Relaxed crystal structures

CaNb4Pd2 (P63/mmc), relaxed in r2SCAN:
{"group": "P6_3/mmc", "cell": {"a": 4.538, "c": 15.386}, "sites": [["Ca", "2c", "1/3", "2/3", 0.25], ["Nb", "4e", 0, 0, 0.0939], ["Nb", "4f", "1/3", "2/3", 0.0305], ["Pd", "4f", "1/3", "2/3", 0.6447]]}

CaNb4Pd2 (I4/mmm), relaxed in r2SCAN:
{"group": "I4/mmm", "cell": {"a": 3.271, "c": 24.615}, "sites": [["Ca", "2a", 0, 0, 0], ["Pd", "4e", 0, 0, 0.4117], ["Nb", "4e", 0, 0, 0.1488], ["Nb", "4e", 0, 0, 0.2825]]}

CaNb4Pd2 (P4/mmm), relaxed in r2SCAN:
{"group": "P4/mmm", "cell": {"a": 3.327, "c": 116.731}, "sites": [["Pd", "1a", 0, 0, 0], ["Ca", "2h", 0.5, 0.5, 0.0159], ["Pd", "2g", 0, 0, 0.0318], ["Ca", "2h", 0.5, 0.5, 0.0476], ["Pd", "2g", 0, 0, 0.0635], ["Ca", "2h", 0.5, 0.5, 0.0794], ["Pd", "2g", 0, 0, 0.0952], ["Ca", "2h", 0.5, 0.5, 0.1112], ["Pd", "2g", 0, 0, 0.1271], ["Ca", "2h", 0.5, 0.5, 0.143], ["Pd", "2g", 0, 0, 0.1613], ["Nb", "2h", 0.5, 0.5, 0.1737], ["Nb", "2g", 0, 0, 0.1879], ["Nb", "2h", 0.5, 0.5, 0.2016], ["Nb", "2g", 0, 0, 0.2152], ["Pd", "2h", 0.5, 0.5, 0.2287], ["Nb", "2g", 0, 0, 0.242], ["Nb", "2h", 0.5, 0.5, 0.2558], ["Nb", "2g", 0, 0, 0.2694], ["Nb", "2h", 0.5, 0.5, 0.2831], ["Pd", "2g", 0, 0, 0.2965], ["Nb", "2h", 0.5, 0.5, 0.3099], ["Nb", "2g", 0, 0, 0.3236], ["Nb", "2h", 0.5, 0.5, 0.3373], ["Nb", "2g", 0, 0, 0.351], ["Pd", "2h", 0.5, 0.5, 0.3643], ["Nb", "2g", 0, 0, 0.3777], ["Nb", "2h", 0.5, 0.5, 0.3914], ["Nb", "2g", 0, 0, 0.4051], ["Nb", "2h", 0.5, 0.5, 0.4188], ["Pd", "2g", 0, 0, 0.4322], ["Nb", "2h", 0.5, 0.5, 0.4456], ["Nb", "2g", 0, 0, 0.4593], ["Nb", "2h", 0.5, 0.5, 0.4729], ["Nb", "2g", 0, 0, 0.4866], ["Pd", "1d", 0.5, 0.5, 0.5]]}

Nb5Pd (Cmmm), no spin, relaxed in r2SCAN:
{"group": "Cmmm", "cell": {"a": 4.604, "b": 9.924, "c": 4.598}, "sites": [["Pd", "2a", 0, 0, 0], ["Nb", "2c", 0.5, 0, 0.5], ["Nb", "4i", 0, 0.3347, 0], ["Nb", "4j", 0, 0.1676, 0.5]]}

Nb5Pd (Cmmm), no spin, relaxed in r2SCAN:
{"group": "Cmmm", "cell": {"a": 3.389, "b": 4.438, "c": 13.887}, "sites": [["Pd", "2a", 0, 0, 0], ["Nb", "4l", 0, 0.5, 0.1568], ["Nb", "4k", 0, 0, 0.3256], ["Nb", "2c", 0.5, 0, 0.5]]}

CaNb4Pd2 (Cmmm), relaxed in r2SCAN:
{"group": "Cmmm", "cell": {"a": 4.62, "b": 163.385, "c": 3.401}, "sites": [["Pd", "2a", 0, 0, 0], ["Pd", "2c", 0.5, 0, 0.5], ["Nb", "4i", 0, 0.4868, 0], ["Nb", "4j", 0, 0.0132, 0.5], ["Nb", "4i", 0, 0.0271, 0], ["Nb", "4j", 0, 0.4729, 0.5], ["Nb", "4i", 0, 0.4588, 0], ["Nb", "4j", 0, 0.0412, 0.5], ["Nb", "4i", 0, 0.0553, 0], ["Nb", "4j", 0, 0.4447, 0.5], ["Nb", "4i", 0, 0.4308, 0], ["Nb", "4j", 0, 0.0692, 0.5], ["Pd", "4i", 0, 0.0824, 0], ["Pd", "4j", 0, 0.4176, 0.5], ["Nb", "4i", 0, 0.4044, 0], ["Nb", "4j", 0, 0.0956, 0.5], ["Nb", "4i", 0, 0.1094, 0], ["Nb", "4j", 0, 0.3905, 0.5], ["Nb", "4i", 0, 0.3764, 0], ["Nb", "4j", 0, 0.1236, 0.5], ["Nb", "4i", 0, 0.1377, 0], ["Nb", "4j", 0, 0.3623, 0.5], ["Nb", "4i", 0, 0.3485, 0], ["Nb", "4j", 0, 0.1518, 0.5], ["Pd", "4i", 0, 0.1647, 0], ["Pd", "4j", 0, 0.3358, 0.5], ["Ca", "4i", 0, 0.3215, 0], ["Pd", "4j", 0, 0.1786, 0.5], ["Ca", "4i", 0, 0.1944, 0], ["Pd", "4j", 0, 0.3058, 0.5], ["Ca", "4i", 0, 0.2898, 0], ["Pd", "4j", 0, 0.2104, 0.5], ["Ca", "4i", 0, 0.2262, 0], ["Pd", "4j", 0, 0.274, 0.5], ["Ca", "4i", 0, 0.258, 0], ["Pd", "4j", 0, 0.2422, 0.5]]}

CaNb4Pd2 (P-1), relaxed in r2SCAN:
{"group": "P-1", "cell": {"a": 5.545, "b": 5.481, "c": 54.238, "alpha": 89.22, "beta": 90.58, "gamma": 59.6}, "sites": [["Ca", "1a", 0, 0, 0], ["Ca", "2i", 0.3373, 0.3282, 0.0151], ["Pd", "2i", 0.8405, 0.3266, 0.042], ["Pd", "2i", 0.3479, 0.8196, 0.0418], ["Pd", "2i", 0.84, 0.8196, 0.0418], ["Ca", "2i", 0.3505, 0.3134, 0.0748], ["Pd", "2i", 0.6826, 0.6503, 0.0831], ["Ca", "2i", 0.0196, 0.9788, 0.0934], ["Pd", "2i", 0.5281, 0.9686, 0.1242], ["Pd", "2i", 0.0285, 0.467, 0.1234], ["Pd", "2i", 0.5286, 0.4667, 0.1235], ["Ca", "2i", 0.0439, 0.9454, 0.154], ["Pd", "2i", 0.3619, 0.3033, 0.1646], ["Ca", "2i", 0.716, 0.6095, 0.1713], ["Pd", "2i", 0.2068, 0.5726, 0.2132], ["Pd", "2i", 0.7235, 0.0866, 0.2037], ["Pd", "2i", 0.2325, 0.0678, 0.2036], ["Nb", "2i", 0.6936, 0.5693, 0.2278], ["Nb", "2i", 0.0306, 0.0257, 0.2478], ["Nb", "2i", 0.4952, 0.0977, 0.2479], ["Nb", "2i", 0.4668, 0.556, 0.2722], ["Nb", "2i", 0.9605, 0.5562, 0.2716], ["Nb", "2i", 0.376, 0.0453, 0.2977], ["Nb", "2i", 0.8713, 0.0542, 0.2977], ["Nb", "2i", 0.2958, 0.5434, 0.3223], ["Nb", "2i", 0.7977, 0.5433, 0.3231], ["Nb", "2i", 0.2222, 0.0378, 0.3477], ["Nb", "2i", 0.723, 0.0366, 0.3477], ["Nb", "2i", 0.1424, 0.531, 0.3733], ["Nb", "2i", 0.6426, 0.5311, 0.3734], ["Nb", "2i", 0.0647, 0.0247, 0.3986], ["Nb", "2i", 0.5642, 0.0254, 0.3986], ["Nb", "2i", 0.4861, 0.5191, 0.4238], ["Nb", "2i", 0.9862, 0.519, 0.424], ["Nb", "2i", 0.4054, 0.0126, 0.4494], ["Nb", "2i", 0.9053, 0.013, 0.4494], ["Nb", "2i", 0.3289, 0.5064, 0.4747], ["Nb", "2i", 0.8287, 0.5064, 0.4746], ["Nb", "2i", 0.2499, 0.0002, 0.5]]}

CaNb4Pd2 (P1), relaxed in r2SCAN:
{"group": "P1", "cell": {"a": 5.511, "b": 5.447, "c": 54.772, "alpha": 89.21, "beta": 90.59, "gamma": 59.57}, "sites": [["Pd", "1a", 0, 0, 0.997], ["Ca", "1a", 0.3345, 0.3332, 0.0068], ["Pd", "1a", 0.8417, 0.3254, 0.0372], ["Pd", "1a", 0.3415, 0.8253, 0.0372], ["Pd", "1a", 0.8416, 0.8254, 0.0372], ["Ca", "1a", 0.349, 0.3164, 0.0673], ["Pd", "1a", 0.6834, 0.6498, 0.0774], ["Ca", "1a", 0.0187, 0.9812, 0.0871], ["Pd", "1a", 0.5256, 0.973, 0.1179], ["Pd", "1a", 0.0279, 0.4708, 0.1176], ["Pd", "1a", 0.5261, 0.4707, 0.1175], ["Ca", "1a", 0.0361, 0.9589, 0.1477], ["Pd", "1a", 0.3664, 0.3012, 0.1586], ["Ca", "1a", 0.7034, 0.6273, 0.1639], ["Pd", "1a", 0.2194, 0.604, 0.2022], ["Pd", "1a", 0.72, 0.1045, 0.1989], ["Pd", "1a", 0.2205, 0.1043, 0.199], ["Ca", "1a", 0.7216, 0.5954, 0.2191], ["Nb", "1a", 0.0283, 0.0081, 0.2446], ["Nb", "1a", 0.4477, 0.1692, 0.2444], ["Nb", "1a", 0.4455, 0.5818, 0.2715], ["Nb", "1a", 0.9509, 0.5824, 0.271], ["Nb", "1a", 0.3555, 0.0716, 0.2956], ["Nb", "1a", 0.8505, 0.081, 0.2956], ["Nb", "1a", 0.2726, 0.5698, 0.3213], ["Nb", "1a", 0.7765, 0.5697, 0.3213], ["Nb", "1a", 0.197, 0.065, 0.3463], ["Nb", "1a", 0.6986, 0.0617, 0.3462], ["Nb", "1a", 0.1169, 0.5571, 0.3716], ["Nb", "1a", 0.616, 0.5569, 0.3717], ["Nb", "1a", 0.0357, 0.0502, 0.397], ["Nb", "1a", 0.5353, 0.0511, 0.397], ["Nb", "1a", 0.4561, 0.5444, 0.4223], ["Nb", "1a", 0.9562, 0.5442, 0.4223], ["Nb", "1a", 0.3736, 0.038, 0.4477], ["Nb", "1a", 0.8737, 0.038, 0.4477], ["Nb", "1a", 0.294, 0.5316, 0.4729], ["Nb", "1a", 0.7937, 0.5316, 0.473], ["Nb", "1a", 0.2134, 0.0253, 0.4983], ["Nb", "1a", 0.7134, 0.0252, 0.4983], ["Nb", "1a", 0.6339, 0.5188, 0.5236], ["Nb", "1a", 0.1336, 0.5188, 0.5236], ["Nb", "1a", 0.555, 1.0122, 0.5488], ["Nb", "1a", 0.0547, 1.0128, 0.5488], ["Nb", "1a", 0.4746, 0.5062, 0.5742], ["Nb", "1a", -0.0257, 0.5063, 0.5741], ["Nb", "1a", 0.8945, 0.9999, 0.5995], ["Nb", "1a", 0.3944, 1.0002, 0.5994], ["Nb", "1a", 0.8142, 0.4937, 0.6247], ["Nb", "1a", 0.3144, 0.4938, 0.6247], ["Nb", "1a", 0.7319, 0.9879, 0.6504], ["Nb", "1a", 0.2321, 0.9872, 0.6503], ["Nb", "1a", 0.6539, 0.4813, 0.6757], ["Nb", "1a", 0.1527, 0.4814, 0.6754], ["Nb", "1a", 0.5726, 0.9744, 0.7004], ["Nb", "1a", 0.0718, 0.9757, 0.7004], ["Nb", "1a", 0.4944, 0.4678, 0.727], ["Nb", "1a", -0.0063, 0.4682, 0.7267], ["Nb", "1a", 0.9147, 0.9618, 0.75], ["Nb", "1a", 0.4137, 0.9628, 0.7501], ["Nb", "1a", 0.3114, 0.4549, 0.7747], ["Nb", "1a", 0.8139, 0.4524, 0.7792], ["Pd", "1a", 0.2616, 0.9352, 0.7964], ["Pd", "1a", 0.7544, 0.9526, 0.7964], ["Ca", "1a", 0.2842, 0.3887, 0.8301], ["Pd", "1a", 0.6359, 0.6962, 0.8347], ["Ca", "1a", 0.9582, 0.0487, 0.8468], ["Pd", "1a", 0.473, 0.0268, 0.8761], ["Pd", "1a", 0.9707, 0.5295, 0.8765], ["Pd", "1a", 0.4726, 0.5296, 0.8764], ["Ca", "1a", 0.981, 0.0183, 0.9069], ["Pd", "1a", 0.3169, 0.3488, 0.9166], ["Ca", "1a", 0.6504, 0.6836, 0.9264], ["Pd", "1a", 0.1577, 0.676, 0.9567], ["Pd", "1a", 0.6579, 0.1758, 0.9568], ["Pd", "1a", 0.1576, 0.1758, 0.9568], ["Ca", "1a", 0.6649, 0.668, 0.987]]}

CaNb4Pd2 (P42/mnm), relaxed in r2SCAN:
{"group": "P4_2/mnm", "cell": {"a": 7.737, "c": 4.752}, "sites": [["Ca", "2b", 0, 0, 0.5], ["Nb", "8i", 0.08, 0.3538, 0], ["Pd", "4g", 0.2278, 0.7722, 0]]}

CaNb4Pd2 (I4/mmm), relaxed in r2SCAN:
{"group": "I4/mmm", "cell": {"a": 3.311, "c": 70.824}, "sites": [["Ca", "2a", 0, 0, 0], ["Ca", "4e", 0, 0, 0.0526], ["Nb", "4e", 0, 0, 0.1034], ["Nb", "4e", 0, 0, 0.1489], ["Nb", "4e", 0, 0, 0.1956], ["Nb", "4e", 0, 0, 0.281], ["Nb", "4e", 0, 0, 0.3269], ["Nb", "4e", 0, 0, 0.3738], ["Pd", "4e", 0, 0, 0.2389], ["Pd", "4e", 0, 0, 0.4179], ["Pd", "4e", 0, 0, 0.4736]]}
